Tetragonal PdAl5 from first principles

This crystal was modelled from RhAl5 (I4/mcm; itself a constructed crystal) by replacing Rh by Pd.

How was it computed?
The geometry is from r2SCAN (500 eV cutoff) under symmetry constraints. Values from the hybrid HSE06 and PBEsol follow a separate relaxation.

Computing times, on virtual CPUs of a shared AMD EPYC server
Method | k-points | One run
r2SCAN | 7×7×7 | 46 s on 1 CPU
PBEsol | 7×7×7 | 24 s on 1 CPU
r2SCAN+SOC | 7×7×7 | 39 s on 2 CPUs
HSE06 | 7×7×7 | 36 s on 8 CPUs
HSEsol | 7×7×7 | 32 s on 8 CPUs
One run is the wall time to compute the 12-atom cell from scratch, at fixed geometry with those k-points, plus any analysis of its bands, orbitals and charges, which differs between methods.

The resistivity is only the part that phonons cause in a perfect, ordered crystal, by the Boltzmann equation with harmonic phonons and no thermal expansion. In tests, half of 74 compounds measured 1.1 to 2 times r2SCAN's value, or 1.2 to 2.1 times PBEsol's, in part from their defects. A quarter measured more, carbides often several times as much, and a few about a third less than was computed. The mean over directions is the inverse of the mean conductivity, and is near a polycrystal's value. HSE06 tends to make a metal's bands too wide and its moments too large, so a GGA is often nearer to measurement. The density of states is a broadened average over interpolated bands, and can be 20% or more from the value at the Fermi level itself.

What does the calculation predict?
Property | r2SCAN | HSE06 | PBEsol
Formation energy (eV/atom) | −0.311 | −0.383 | −0.321
Volume per atom (Å³) | 16.80 | 16.84 | 16.71
Resistivity from phonons at 300 K (mean over directions), in μΩ cm | 16.6 | n/a | 13.6
Bulk modulus (GPa) | n/a | n/a | 100
Density of states within 0.4 eV of E_F (states/eV per atom) | 0.25 | 0.21 | 0.27

It has no band gap in r2SCAN, and the states at the Fermi level are mainly Al p and Al s. It has none in HSE06 or HSEsol either.

What is known of its stability?
At 0 K, r2SCAN finds no imaginary vibration in a supercell of 96 atoms.

Where are the atoms?
The crystal is tetragonal, I4/mcm (No. 140), with a = 6.359 Å, c = 9.975 Å. Its sites are Al 4c (0, 0, 0), 16l (0.351, 0.149, 0.141); Pd 4a (0, 0, 1/4).